Relaxed surfaces of TaCu5Ba4La2O14 (P4/mbm)

Miller indices refer to the conventional cell with roughly a = 5.6 Å, c = 24.0 Å. A slab's termination, or an adsorbate's site, needn't be the most stable one. Unless it was free, the lattice is the bulk crystal's, which may come from another functional.

A (100) slab (16 Ba, 20 Cu, 8 La, 56 O and 4 Ta atoms), relaxed in r2SCAN:
104
Lattice="5.5622 0 0 0 24.1084 0 0 0 26.9232" pbc="T T F"
O 3.998 4.486 8.162
O 1.613 7.89 8.247
O 1.613 16.219 8.247
O 3.998 19.623 8.162
O 1.668 0 8.276
Ba 2.774 2.325 9.097
Ba 2.774 21.784 9.097
O 5.392 1.89 9.242
La 2.753 6.125 9.208
La 2.753 17.984 9.208
O 5.392 22.219 9.242
Ba 2.822 9.865 9.347
Ba 2.822 14.244 9.347
Ta 0.204 0 9.38
Cu 5.326 4.253 9.361
Cu 0.22 8.115 9.411
Cu 0.023 12.054 9.435
Cu 0.22 15.993 9.411
Cu 5.326 19.856 9.361
O 0.005 10.266 9.549
O 0.005 13.843 9.549
O 3.817 0 10.37
O 1.374 4.485 10.4
O 4.165 7.7 10.441
O 4.165 16.409 10.441
O 1.374 19.623 10.4
O 4.138 4.523 10.859
O 1.416 7.65 10.895
O 1.416 16.458 10.895
O 4.138 19.586 10.859
O 1.054 0 11.038
Ta 2.873 0 12.034
O 2.714 1.96 12.043
La 5.561 6.082 12.044
O 2.843 10.262 12.024
Cu 2.849 12.054 12.043
O 2.843 13.846 12.024
La 5.561 18.027 12.044
O 2.714 22.148 12.043
Ba 5.527 2.371 12.078
Cu 2.706 4.291 12.067
Cu 2.868 7.86 12.08
Cu 2.868 16.248 12.08
Cu 2.706 19.818 12.067
Ba 5.527 21.737 12.078
Ba 0.074 9.813 12.153
Ba 0.074 14.295 12.153
O 4.417 0 13.187
O 1.26 4.492 13.368
O 4.325 7.689 13.359
O 4.325 16.419 13.359
O 1.26 19.617 13.368
O 4.04 4.492 13.556
O 1.544 7.689 13.567
O 1.544 16.419 13.567
O 4.04 19.616 13.556
O 1.635 0 13.742
Ba 2.744 2.372 14.846
Cu 0.086 7.86 14.847
Ba 2.855 9.813 14.774
Ba 2.855 14.295 14.774
Cu 0.086 16.248 14.847
Ba 2.744 21.736 14.846
Ta 0.091 0 14.892
O 5.494 1.96 14.883
Cu 5.485 4.29 14.857
La 2.779 6.082 14.882
O 0.062 10.262 14.903
Cu 0.068 12.054 14.884
O 0.062 13.846 14.903
La 2.779 18.027 14.882
Cu 5.485 19.818 14.857
O 5.494 22.148 14.883
O 3.832 0 15.888
O 4.197 7.651 16.032
O 4.197 16.457 16.032
O 1.354 4.525 16.066
O 1.354 19.584 16.066
O 4.153 4.485 16.524
O 1.383 7.699 16.486
O 1.383 16.409 16.486
O 4.153 19.624 16.524
O 1.03 0 16.561
O 2.785 10.266 17.378
O 2.785 13.843 17.378
Ta 2.98 0 17.544
Cu 3 8.114 17.515
Cu 2.803 12.054 17.492
Cu 3 15.994 17.515
Cu 2.542 4.246 17.562
Ba 0.041 9.863 17.58
Ba 0.041 14.245 17.58
Cu 2.542 19.862 17.562
O 2.61 1.892 17.679
La 5.533 6.122 17.717
La 5.533 17.986 17.717
O 2.61 22.216 17.679
Ba 5.551 2.323 17.828
Ba 5.551 21.786 17.828
O 4.44 0 18.652
O 4.393 7.888 18.68
O 4.393 16.221 18.68
O 1.213 4.481 18.762
O 1.213 19.627 18.762

A (100) slab (16 Ba, 20 Cu, 8 La, 56 O and 4 Ta atoms, net moment 1.7 μB), relaxed in r2SCAN with the first 42 atoms held:
104
Lattice="5.5622 0 0 0 24.1084 0 0 0 26.693" pbc="T T F"
Ta 2.781 0 12.075
O 2.781 1.965 12.075
Ba 0 2.389 12.075
Cu 2.781 4.349 12.075
La 0 6.103 12.075
Cu 2.781 7.881 12.075
Ba 0 9.796 12.075
O 2.781 10.26 12.075
Cu 2.781 12.054 12.075
O 2.781 13.848 12.075
Ba 0 14.312 12.075
Cu 2.781 16.227 12.075
La 0 18.005 12.075
Cu 2.781 19.759 12.075
Ba 0 21.72 12.075
O 2.781 22.143 12.075
O 4.406 0 13.231
O 1.388 4.524 13.462
O 4.169 4.524 13.468
O 1.391 7.689 13.466
O 4.172 7.689 13.465
O 1.391 16.419 13.466
O 4.172 16.419 13.465
O 1.388 19.584 13.462
O 4.169 19.584 13.468
O 1.625 0 13.7
Ta 0 0 14.856
O 0 1.965 14.856
Ba 2.781 2.389 14.856
Cu 0 4.349 14.856
La 2.781 6.103 14.856
Cu 0 7.881 14.856
Ba 2.781 9.796 14.856
O 0 10.26 14.856
Cu 0 12.054 14.856
O 0 13.848 14.856
Ba 2.781 14.312 14.856
Cu 0 16.227 14.856
La 2.781 18.005 14.856
Cu 0 19.759 14.856
Ba 2.781 21.72 14.856
O 0 22.143 14.856
O 1.213 4.437 8.148
O 4.306 4.448 8.138
O 1.213 19.671 8.148
O 4.306 19.661 8.138
O 1.314 7.828 8.195
O 4.231 7.821 8.204
O 1.314 16.281 8.195
O 4.231 16.287 8.204
O 1.644 0 8.366
La 2.765 6.132 8.902
La 2.765 17.977 8.902
Ba 2.756 2.383 8.976
Ba 2.756 21.725 8.976
Ba 2.781 9.697 9.166
Ba 2.781 14.412 9.166
Cu 0.003 12.054 9.346
O 5.343 1.861 9.399
Cu 5.537 4.378 9.425
Cu 5.558 7.847 9.394
Cu 5.558 16.261 9.394
Cu 5.537 19.731 9.425
O 5.343 22.247 9.399
Ta 0.178 0 9.462
O 0.003 10.359 9.575
O 0.003 13.749 9.575
O 3.751 0 10.451
O 1.351 4.508 10.729
O 4.174 4.578 10.73
O 4.174 19.53 10.73
O 1.351 19.601 10.729
O 1.365 7.695 10.751
O 4.211 7.725 10.765
O 1.365 16.414 10.751
O 4.211 16.383 10.765
O 1.003 0 11.157
O 3.849 0 16.055
O 1.33 4.545 16.398
O 4.228 7.645 16.391
O 1.333 7.651 16.391
O 1.333 16.458 16.391
O 4.228 16.464 16.391
O 1.33 19.563 16.398
O 4.191 4.527 16.462
O 4.191 19.582 16.462
O 1.056 0 16.594
La 0.001 6.098 17.449
Ba 0.001 9.863 17.397
Ba 0.001 14.245 17.397
La 0.001 18.011 17.449
Ba 5.535 2.252 17.592
Cu 2.772 3.791 17.568
Cu 2.782 8.292 17.615
O 2.783 10.262 17.576
O 2.783 13.846 17.576
Cu 2.782 15.817 17.615
Cu 2.772 20.318 17.568
Ba 5.535 21.856 17.592
Ta 2.916 0 17.687
Cu 2.783 12.054 17.676
O 2.543 1.888 17.976
O 2.543 22.22 17.976
O 4.439 0 18.708

A (101) slab (16 Ba, 20 Cu, 8 La, 56 O and 4 Ta atoms), relaxed in r2SCAN with the first 46 atoms held:
104
Lattice="5.5622 0 0 0 24.7417 0 0 0 28.668" pbc="T T F"
Cu 0 5.178 12.041
Ba 0 19.288 12.442
Ba 2.781 7.044 12.471
O 2.781 19.701 12.537
O 1.394 1.596 12.638
O 4.175 1.594 12.644
O 0 7.497 12.576
O 1.391 13.81 12.606
O 4.172 13.811 12.605
Cu 0 9.245 12.979
Ta 2.781 21.616 12.979
O 1.388 16.895 13.314
O 4.169 16.894 13.32
O 1.39 4.679 13.353
O 4.171 4.679 13.352
O 0 10.993 13.382
O 2.781 23.531 13.421
Ba 2.781 11.445 13.487
Ba 0 23.943 13.516
Cu 0 13.311 13.917
Cu 2.781 1.112 13.957
O 4.406 21.356 14.106
La 2.781 15.044 14.317
La 0 2.821 14.351
O 1.625 21.25 14.562
Cu 0 16.753 14.711
Cu 2.781 4.553 14.751
Ba 0 6.419 15.181
Ba 2.781 18.663 15.152
O 0 19.075 15.247
O 1.388 0.97 15.348
O 2.781 6.872 15.286
O 1.39 13.185 15.316
O 4.171 13.185 15.315
O 4.169 0.969 15.354
Cu 2.781 8.62 15.689
Ta 0 20.99 15.689
O 1.394 16.27 16.024
O 4.175 16.269 16.03
O 1.391 4.054 16.063
O 4.172 4.054 16.062
O 2.781 10.367 16.092
O 0 22.905 16.131
Ba 0 10.82 16.197
Ba 2.781 23.318 16.226
Cu 2.781 12.686 16.627
O 4.025 17.979 8.14
La 2.84 16.17 9.014
O 1.666 22.442 9.305
Cu 5.365 18.035 9.352
O 2.794 8.03 9.457
Ba 2.797 19.974 9.575
Cu 2.747 6.188 9.683
O 5.391 20.394 9.789
Ba 5.552 7.523 9.914
O 1.433 14.524 10.026
O 4.119 14.56 10.006
O 4.125 2.106 10.15
Cu 2.785 9.684 10.178
O 1.396 17.614 10.359
Ta 0.188 22.208 10.36
O 1.376 5.343 10.682
O 4.169 5.482 10.743
O 4.114 17.498 10.719
O 5.439 24.089 10.666
Ba 2.837 24.541 10.673
O 2.766 11.301 10.845
Ba 0.015 12.214 10.751
Cu 5.464 1.636 11.281
Cu 2.781 14.043 11.25
O 3.798 21.996 11.337
La 2.886 3.515 11.549
La 0.015 15.673 11.576
Cu 2.762 17.427 12.033
O 1.034 21.827 11.983
Cu 5.543 0.438 16.636
O 3.815 20.779 16.685
La 2.797 2.192 17.092
La 0.105 14.35 17.119
O 1.017 20.609 17.332
Cu 0 3.821 17.418
Cu 2.683 16.229 17.388
O 5.547 6.564 17.823
O 1.333 0.367 17.949
Ba 2.797 5.651 17.916
O 1.388 12.383 17.925
O 4.157 12.521 17.986
Ba 0.056 18.066 17.995
O 2.658 18.517 18.001
O 4.178 0.25 18.308
Ta 2.969 20.398 18.307
Cu 0.004 8.181 18.49
O 1.344 15.758 18.518
O 4.215 3.34 18.642
O 1.338 3.305 18.662
Ba 2.771 10.342 18.754
O 2.61 22.213 18.878
Cu 5.528 11.677 18.985
Ba 0.016 22.632 19.094
O 0.012 9.835 19.211
Cu 2.585 24.569 19.315
O 4.447 20.164 19.363
La 0.06 1.694 19.654
O 1.245 24.626 20.527

A (001) slab (8 Ba, 10 Cu, 4 La, 28 O and 2 Ta atoms, net moment 0.5 μB), relaxed in r2SCAN with the first 30 atoms held:
52
Lattice="5.5622 0 0 0 5.5622 0 0 0 37.9934" pbc="T T F"
Ba 2.781 0 12.416
Ba 0 2.781 12.416
Cu 0 0 14.331
Cu 2.781 2.781 14.331
O 1.391 1.39 14.523
O 4.172 1.391 14.523
O 1.39 4.171 14.523
O 4.171 4.172 14.523
La 2.781 0 16.109
La 0 2.781 16.109
O 1.388 1.394 17.688
O 4.169 1.388 17.688
O 1.394 4.175 17.688
O 4.175 4.169 17.688
Cu 0 0 17.863
Cu 2.781 2.781 17.863
Ba 2.781 0 19.824
Ba 0 2.781 19.824
O 0 0 20.247
O 2.781 2.781 20.247
Ta 0 0 22.212
O 1.625 1.156 22.212
O 4.406 1.625 22.212
Ta 2.781 2.781 22.212
O 1.156 3.937 22.212
O 3.937 4.406 22.212
O 0 0 24.178
O 2.781 2.781 24.178
Ba 2.781 0 24.601
Ba 0 2.781 24.601
Ba 2.781 0 7.924
Ba 0 2.781 7.924
O 0 0 8.095
O 2.781 2.781 8.095
Cu 0 0 9.929
Cu 2.781 2.781 9.929
O 0 0 11.688
O 2.781 2.781 11.688
Cu 0 0 26.523
Cu 2.781 2.781 26.523
O 1.386 1.395 26.684
O 4.167 1.386 26.684
O 1.395 4.176 26.684
O 4.176 4.167 26.684
La 2.781 0 28.394
La 0 2.781 28.394
O 1.391 1.39 29.807
O 4.172 1.391 29.807
O 1.39 4.171 29.807
O 4.171 4.172 29.807
Cu 0 0 30.098
Cu 2.781 2.781 30.098
